Relaxed surfaces of BeZnS2 (Pna21)

Miller indices refer to the conventional cell with roughly a = 6.3 Å, b = 7.2 Å, c = 5.9 Å. A slab's termination, or an adsorbate's site, needn't be the most stable one. Unless it was free, the lattice is the bulk crystal's, which may come from another functional.

A (010) slab (8 Be, 16 S and 8 Zn atoms), relaxed in r2SCAN:
32
Lattice="5.9502 0 0 0 6.2391 0 0 0 26.8535" pbc="T T F"
S 2.359 3.693 6.878
S 5.06 5.885 7.111
Zn 0.216 3.966 7.463
Be 3.142 5.429 7.505
S 2.093 0.42 8.769
Be 5.887 0.467 8.839
Zn 2.958 2.585 8.812
S 5.284 2.505 9.011
S 5.277 5.626 10.589
Be 5.92 3.597 10.722
Zn 2.948 5.696 10.735
S 2.099 3.53 10.8
S 5.067 2.703 12.416
Zn 5.926 0.546 12.504
Be 2.944 2.645 12.514
S 2.3 0.623 12.639
S 2.3 3.742 14.214
Zn 5.926 3.666 14.35
Be 2.944 5.764 14.34
S 5.067 5.822 14.437
S 2.099 0.411 16.053
Be 5.92 0.477 16.132
Zn 2.948 2.577 16.119
S 5.277 2.507 16.264
S 5.284 5.625 17.843
Be 5.887 3.587 18.015
Zn 2.958 5.704 18.041
S 2.093 3.539 18.084
Be 3.142 2.31 19.348
Zn 0.216 0.846 19.391
S 5.06 2.765 19.742
S 2.359 0.573 19.975

A (100) slab (8 Be, 16 S and 8 Zn atoms), relaxed in r2SCAN:
32
Lattice="5.9502 0 0 0 7.2518 0 0 0 24.5316" pbc="T T F"
S 5.374 4.641 6.873
S 5.088 0.79 7.061
Zn 3.26 4.553 7.478
Be 3.199 0.874 7.603
Zn 5.868 2.718 8.031
Be 5.86 6.337 7.985
S 2.097 6.452 7.977
S 2.288 2.607 8.211
S 5.272 6.237 10.075
Zn 2.949 6.355 10.198
Be 2.946 2.722 10.261
S 5.062 2.835 10.268
S 2.078 4.425 11.134
Zn 5.905 0.904 11.229
Be 5.897 4.538 11.167
S 2.285 1.022 11.33
S 5.26 4.648 13.201
Zn 2.93 4.53 13.302
S 5.053 0.799 13.398
Be 2.922 0.912 13.364
Zn 5.924 2.729 14.334
Be 5.921 6.348 14.27
S 2.087 6.461 14.263
S 2.297 2.612 14.456
S 5.263 6.233 16.32
Be 2.885 2.711 16.547
Zn 2.893 6.344 16.501
S 5.072 2.827 16.555
Be 0.224 4.5 16.928
Zn 0.285 0.927 17.054
S 2.113 4.416 17.47
S 2.399 1.015 17.659

A (110) slab (12 Be, 24 S and 12 Zn atoms), relaxed in r2SCAN with the first 18 atoms held:
48
Lattice="5.9502 0 0 0 9.5663 0 0 0 27.5235" pbc="T T F"
S 5.096 8.468 11.094
S 2.121 4.23 11.727
Be 5.948 4.359 11.7
S 5.096 2.48 12.131
Be 2.973 2.351 12.159
S 2.121 7.808 12.764
Be 5.948 7.762 12.887
S 5.306 5.759 13.163
Zn 2.982 5.714 13.293
Zn 0.007 1.644 14.122
S 2.331 1.78 14.097
S 5.306 8.999 14.49
Zn 2.982 9.135 14.466
Zn 0.007 5.065 15.294
S 2.331 5.02 15.425
Be 2.973 3.018 15.7
S 5.096 2.971 15.824
Be 5.948 8.428 16.429
S 2.122 0.164 6.92
S 5.086 7.948 7.34
Be 0.197 0.083 7.469
Be 3.15 8.263 7.803
S 2.123 3.789 7.921
S 5.291 1.701 8.433
Zn 2.908 1.706 8.451
Be 0.285 3.517 8.582
Zn 5.944 7.155 9.32
S 2.335 7.264 9.399
S 5.306 4.928 9.75
Zn 2.957 4.997 9.667
Zn 0.017 0.982 10.607
S 2.341 0.965 10.67
Be 2.969 8.528 10.989
S 2.126 8.318 16.459
Be 2.979 6.445 16.861
S 5.106 6.54 16.883
S 2.127 2.315 17.511
Be 5.937 2.323 17.671
S 5.316 0.278 17.888
Zn 2.988 0.217 18.085
Zn 3.268 3.805 18.792
S 2.314 5.874 18.836
Zn 5.894 5.646 18.964
S 5.378 3.433 19.334
Zn 0.23 8.752 19.723
Be 3.24 7.34 19.98
S 2.383 9.141 20.214
S 5.095 7.024 20.643

A (320) slab (24 Be, 48 S and 24 Zn atoms), relaxed in r2SCAN:
96
Lattice="5.9502 0 0 0 25.0799 0 0 0 23.2491" pbc="T T F"
S 5.311 22.464 6.92
S 2.063 24.617 6.886
S 5.039 3.75 7.048
S 2.069 5.588 6.979
S 5.323 15.998 7.001
S 5.054 9.796 7.138
S 2.348 18.535 7.07
S 2.358 12.028 7.156
Be 0.135 5.406 7.508
Zn 0.175 11.719 7.533
Zn 3.195 16.488 7.479
Zn 0.229 17.998 7.533
Zn 3.158 22.748 7.471
Be 0.2 24.198 7.494
Be 3.107 3.982 7.567
Be 3.143 10.227 7.578
S 2.087 8.907 8.732
Zn 2.917 0.478 8.805
Zn 2.929 6.734 8.784
S 5.27 6.802 8.779
Be 5.89 8.843 8.793
Be 5.912 15.141 8.812
S 5.264 0.351 8.9
Zn 5.895 2.609 8.852
Be 2.943 13.06 8.878
S 5.075 13.201 8.928
S 2.101 15.007 8.854
Be 2.926 19.333 8.911
Zn 5.912 21.449 8.9
S 2.286 2.726 8.971
S 5.065 19.286 9.071
S 2.292 21.359 9.092
S 5.268 9.75 10.647
S 5.271 16.224 10.574
S 2.085 18.31 10.584
Zn 2.939 9.886 10.693
S 2.298 12.141 10.717
Zn 2.937 16.14 10.723
Be 5.905 18.253 10.724
S 2.083 24.392 10.685
Be 5.906 24.521 10.731
S 5.062 3.566 10.836
Be 2.936 3.652 10.786
S 2.3 5.678 10.822
Zn 5.921 5.727 10.77
Zn 5.916 12.002 10.756
Be 2.928 22.459 10.807
S 5.056 22.589 10.773
S 5.275 0.531 12.427
S 2.087 2.643 12.413
Be 5.904 8.829 12.442
Zn 2.945 0.481 12.479
Be 5.911 2.556 12.463
Be 2.931 6.767 12.518
S 2.081 8.699 12.476
Be 2.93 13.036 12.525
Zn 5.912 15.148 12.526
S 5.273 19.148 12.532
Zn 2.941 19.286 12.493
S 5.058 6.896 12.564
Zn 5.914 21.402 12.556
S 2.293 21.538 12.602
S 5.06 12.978 12.665
S 2.295 15.064 12.675
S 5.267 9.929 14.157
S 2.09 12.003 14.178
S 5.261 3.483 14.278
S 2.289 5.857 14.349
Zn 2.937 9.84 14.349
Be 5.901 11.956 14.338
S 2.1 18.088 14.321
Zn 2.92 3.599 14.397
Zn 5.892 5.731 14.444
Be 2.937 16.147 14.437
S 5.076 16.282 14.395
Be 5.918 18.228 14.371
Be 2.915 22.446 14.457
S 5.062 22.382 14.518
S 2.295 24.487 14.47
Zn 5.904 24.554 14.465
Be 3.11 0.802 15.741
Be 0.132 2.227 15.682
Zn 3.204 13.291 15.716
Zn 3.15 19.569 15.716
Be 0.168 21.061 15.671
Be 3.175 7.091 15.755
Zn 0.183 8.54 15.778
Zn 0.22 14.8 15.77
S 5.333 19.261 16.093
S 2.079 21.493 16.111
S 2.064 2.459 16.201
S 5.323 12.754 16.179
S 2.348 15.29 16.248
S 5.044 0.62 16.27
S 2.335 8.824 16.329
S 5.038 6.672 16.363

A (210) slab (16 Be, 32 S and 16 Zn atoms), relaxed in r2SCAN with the first 24 atoms held:
64
Lattice="5.9502 0 0 0 15.7886 0 0 0 25.1024" pbc="T T F"
S 5.306 15.615 10.464
Zn 2.982 15.533 10.575
S 2.121 1.901 10.697
Be 5.948 1.819 10.801
Be 2.973 6.003 11.351
S 5.096 6.134 11.363
S 2.121 7.924 11.502
Be 5.948 8.055 11.514
Be 2.973 12.239 12.064
S 5.096 12.157 12.168
Zn 0.007 14.314 12.29
S 2.331 14.232 12.401
S 5.306 2.52 12.701
Zn 2.982 2.657 12.718
Zn 0.007 4.74 13.012
S 2.331 4.877 13.029
S 5.306 8.953 13.33
Zn 2.982 8.871 13.441
S 2.121 11.028 13.563
Be 5.948 10.946 13.667
Be 2.973 15.13 14.216
S 5.096 15.261 14.229
S 2.121 1.262 14.368
Be 5.948 1.394 14.38
S 5.365 15.777 6.882
S 2.382 2.504 7.229
Zn 3.247 0.437 7.405
S 5.351 6.464 7.526
Zn 0.263 1.914 7.63
S 2.102 8.606 7.751
Zn 3.197 6.679 8.095
Be 0.235 8.124 8.297
S 5.099 12.743 8.386
S 2.121 14.582 8.581
Be 5.883 14.662 8.578
Be 3.201 12.891 8.911
Be 2.964 3.101 9.143
S 5.104 3.044 9.291
Zn 0 5.216 9.372
S 2.332 5.101 9.533
S 5.304 9.194 9.832
Zn 2.954 9.305 9.773
Zn 5.924 11.464 10.081
S 2.323 11.54 10.167
Be 2.946 5.525 14.986
S 5.092 5.497 15.052
Zn 5.934 7.669 15.23
S 2.324 7.563 15.263
Zn 2.949 11.748 15.65
S 5.295 11.658 15.559
S 2.329 13.999 15.902
Zn 5.929 13.879 15.953
Be 0.228 4.123 16.075
S 5.288 2.29 16.207
Zn 2.915 2.279 16.366
S 2.126 4.418 16.535
Be 3.142 8.809 16.679
Be 0.165 10.238 16.795
S 5.079 8.57 17.172
S 2.101 10.408 17.319
Be 3.224 15.082 17.423
Zn 0.258 0.708 17.634
S 5.087 14.59 17.974
S 2.4 0.95 18.195

A (120) slab (16 Be, 32 S and 16 Zn atoms), relaxed in r2SCAN:
64
Lattice="5.9502 0 0 0 14.4324 0 0 0 24.6861" pbc="T T F"
S 2.11 14.401 6.868
S 2.391 3.772 6.957
S 2.114 10.653 7.063
S 2.397 7.235 7.152
Zn 0.291 3.595 7.585
Zn 0.248 7.265 7.601
Be 0.227 10.815 7.594
Be 0.282 14.361 7.577
Zn 2.891 1.789 8.025
Zn 2.876 12.581 8.037
S 5.266 12.603 8.026
Be 2.899 5.443 8.105
Be 2.881 9.029 8.11
S 5.066 9.174 8.095
S 5.261 1.63 8.217
S 5.068 5.417 8.301
S 2.086 5.357 10.096
S 2.293 9.138 10.192
S 2.09 1.635 10.274
Be 5.922 1.744 10.269
Be 5.918 5.348 10.263
Zn 5.922 9.019 10.309
Zn 5.927 12.638 10.319
S 2.299 12.632 10.367
S 5.267 3.549 11.164
Be 2.922 -0.001 11.3
S 5.051 0.118 11.27
Zn 2.935 3.547 11.269
Zn 2.93 7.173 11.253
Be 2.916 10.835 11.292
S 5.259 7.045 11.351
S 5.044 10.825 11.456
S 2.069 10.752 13.23
S 2.284 0.1 13.335
Zn 5.91 3.598 13.417
S 2.076 7.027 13.417
Be 5.897 7.146 13.386
Be 5.891 10.742 13.394
Zn 5.905 14.405 13.433
S 2.292 3.596 13.522
S 5.274 8.945 14.319
Be 2.943 1.797 14.423
Be 2.946 5.401 14.417
S 5.065 5.51 14.412
Zn 2.952 8.94 14.367
Zn 2.947 12.558 14.377
S 5.268 12.439 14.495
S 5.061 1.788 14.59
S 2.093 1.728 16.385
S 2.286 5.515 16.469
Be 5.875 1.702 16.581
Zn 5.851 8.997 16.649
S 2.091 12.404 16.591
Be 5.856 12.548 16.576
Zn 5.866 5.356 16.661
S 2.291 8.975 16.66
Zn 3.266 3.55 17.101
Be 3.257 7.216 17.109
Be 3.202 10.762 17.092
Zn 3.224 14.312 17.085
S 5.372 14.343 17.534
S 5.089 10.925 17.623
S 5.366 3.373 17.729
S 5.085 7.177 17.818

A (210) slab (32 Be, 64 S and 32 Zn atoms), relaxed in r2SCAN:
128
Lattice="5.9502 0 0 0 31.5772 0 0 0 25.7307" pbc="T T F"
S 5.331 -0.002 6.881
S 2.346 2.513 7.247
Zn 3.215 0.445 7.416
S 5.312 6.448 7.537
S 5.345 22.251 7.521
Zn 0.228 1.919 7.643
S 2.065 8.59 7.749
S 2.083 24.396 7.753
Zn 3.16 6.667 8.116
Zn 3.206 22.489 8.096
Be 0.201 8.105 8.306
Be 0.219 23.903 8.306
S 5.043 12.767 8.399
S 5.065 28.533 8.37
S 2.073 14.599 8.541
S 2.09 30.38 8.593
Be 5.853 30.451 8.568
Be 3.11 12.934 8.938
Be 3.173 28.69 8.92
Be 0.137 14.363 9.044
Be 2.926 3.107 9.161
S 5.068 18.77 9.167
S 5.065 3.041 9.308
Zn 5.868 20.907 9.336
Zn 5.914 5.209 9.385
S 2.286 20.914 9.528
S 2.294 5.101 9.567
Be 3.175 19.078 9.647
S 5.267 9.172 9.843
Zn 2.92 9.307 9.762
S 5.282 24.984 9.83
Zn 2.937 25.117 9.763
Zn 5.899 11.421 10.056
Zn 5.906 27.25 10.05
S 2.29 11.522 10.185
S 2.299 27.338 10.18
Zn 2.938 15.527 10.463
S 5.277 15.611 10.463
S 5.27 31.394 10.454
Zn 2.939 31.34 10.601
S 2.081 1.911 10.714
S 2.09 17.695 10.663
Be 5.894 17.653 10.706
Be 5.9 1.816 10.822
S 5.065 21.923 11.336
Be 2.93 5.999 11.396
S 5.058 6.132 11.375
Be 2.94 21.826 11.369
S 2.086 7.933 11.496
S 2.092 23.745 11.493
Be 5.912 23.845 11.521
Be 5.909 8.057 11.556
S 5.066 12.146 12.136
Be 2.939 12.233 12.095
S 5.07 27.934 12.138
Be 2.949 28.018 12.098
Zn 5.922 14.304 12.313
Zn 5.912 30.095 12.283
S 2.303 14.243 12.364
S 2.293 30.016 12.4
S 5.263 2.518 12.716
Zn 2.933 2.659 12.747
S 5.27 18.306 12.657
Zn 2.946 18.434 12.724
Zn 5.921 4.751 13.007
Zn 5.908 20.526 12.983
S 2.288 20.667 13.015
S 2.295 4.879 13.074
S 5.268 24.746 13.331
Zn 2.947 8.881 13.418
S 5.278 8.943 13.367
Zn 2.937 24.668 13.448
S 2.091 11.039 13.595
Be 5.914 10.952 13.635
Be 5.924 26.744 13.633
S 2.095 26.828 13.593
Be 2.934 15.128 14.174
S 5.061 15.252 14.235
Be 2.937 30.917 14.21
S 5.067 31.017 14.237
Be 5.905 17.186 14.335
S 2.09 1.262 14.395
Be 5.916 1.359 14.362
S 2.083 17.053 14.356
Be 2.925 21.369 14.908
Be 2.919 5.532 15.025
S 5.056 21.274 15.017
S 5.065 5.491 15.068
Zn 5.914 23.422 15.13
S 2.302 7.574 15.268
Zn 5.913 7.658 15.267
S 2.294 23.368 15.276
S 5.265 11.663 15.546
S 5.274 27.424 15.551
Zn 2.924 11.764 15.675
Zn 2.931 27.513 15.681
S 2.292 14.013 15.888
S 2.307 29.778 15.9
Zn 5.895 13.878 15.968
Zn 5.912 29.645 15.968
Be 0.2 4.107 16.084
S 5.261 2.271 16.203
S 5.269 18.084 16.163
Zn 2.939 17.976 16.346
Zn 2.893 2.278 16.395
S 2.09 20.144 16.423
S 2.093 4.415 16.564
Be 5.901 20.078 16.57
Be 3.112 8.822 16.687
Be 0.135 10.252 16.793
Be 0.198 26.072 16.811
S 5.065 24.382 17.138
S 5.048 8.586 17.19
Be 2.878 24.312 17.163
S 2.068 10.418 17.332
Be 3.176 15.08 17.425
S 2.09 26.229 17.361
Be 3.194 30.86 17.425
Zn 0.231 0.696 17.634
Zn 0.185 16.518 17.615
S 5.04 14.595 17.981
S 5.058 30.366 17.978
Zn 3.203 21.266 18.087
S 2.37 0.934 18.21
S 2.337 16.737 18.194
Zn 0.24 22.741 18.315
S 5.321 20.673 18.484
S 2.356 23.187 18.85

A (110) slab (24 Be, 48 S and 24 Zn atoms), relaxed in r2SCAN:
96
Lattice="5.9502 0 0 0 19.1327 0 0 0 28.5219" pbc="T T F"
S 2.368 16.923 6.877
S 5.328 14.413 7.3
Zn 0.262 16.463 7.426
Zn 3.201 14.998 7.676
S 2.393 0.991 8.187
S 2.366 10.556 8.206
Be 2.903 18.133 8.514
Zn 0.245 0.86 8.625
S 5.062 8.367 8.62
Zn 0.184 10.329 8.635
S 5.072 18.024 8.68
Be 3.148 8.869 8.967
S 2.102 4.237 9.215
Be 5.919 13.919 9.239
S 2.106 13.797 9.304
Be 2.878 2.362 9.684
S 5.061 2.498 9.714
Be 2.948 11.896 9.703
S 5.08 12.041 9.727
Be 0.207 4.218 9.775
S 2.097 7.789 10.349
Be 5.903 7.76 10.426
S 2.089 17.374 10.364
Be 5.914 17.309 10.508
Zn 2.935 5.642 10.802
S 5.279 5.752 10.788
S 5.273 15.309 10.765
Zn 2.937 15.276 10.913
S 2.296 1.784 11.685
S 2.301 11.346 11.686
Zn 5.923 1.642 11.761
Zn 5.921 11.221 11.75
S 5.275 8.993 12.083
Zn 2.946 9.128 12.075
S 5.261 18.565 12.091
Zn 2.929 18.709 12.06
Zn 5.933 5.078 12.936
Zn 5.914 14.63 12.899
S 2.304 5.027 13.007
S 2.29 14.58 13.034
Be 2.924 3.023 13.287
Be 2.933 12.576 13.295
S 5.053 2.98 13.432
S 5.054 12.538 13.439
Be 5.908 8.439 14.032
Be 5.909 17.993 14.032
S 2.08 8.287 14.05
S 2.08 17.864 14.059
Be 2.933 6.41 14.49
S 5.055 6.561 14.472
Be 2.934 15.988 14.49
S 5.055 16.118 14.463
S 2.079 2.311 15.083
S 2.077 11.868 15.09
Be 5.908 2.273 15.227
Be 5.899 11.826 15.235
S 5.265 0.269 15.487
S 5.279 9.822 15.515
Zn 2.939 0.218 15.623
Zn 2.958 9.771 15.586
Zn 5.921 5.72 16.447
S 2.3 5.855 16.439
S 2.286 15.417 16.431
Zn 5.904 15.272 16.462
S 5.277 3.502 16.836
Zn 2.946 3.628 16.772
S 5.271 13.064 16.837
Zn 2.948 13.207 16.761
Zn 5.912 18.705 17.608
S 2.304 9.096 17.733
Zn 5.91 9.207 17.72
S 2.298 18.672 17.757
Be 2.939 16.673 18.014
Be 2.928 7.088 18.096
S 5.073 7.059 18.173
S 5.065 16.607 18.158
Be 3.182 10.631 18.747
S 2.105 2.808 18.795
Be 5.923 2.953 18.819
S 2.086 12.35 18.807
Be 5.853 12.487 18.838
S 5.082 1.051 19.218
Be 2.943 0.929 19.283
S 5.077 10.611 19.307
Be 0.173 5.98 19.555
S 2.096 15.958 19.842
Zn 3.159 4.52 19.887
S 2.087 6.482 19.902
Zn 3.22 13.989 19.897
Be 5.878 15.848 20.008
S 5.341 4.293 20.316
S 5.368 13.857 20.335
Zn 0.226 18.983 20.846
Zn 3.237 17.519 21.096
S 2.352 0.436 21.222
S 5.343 17.058 21.645
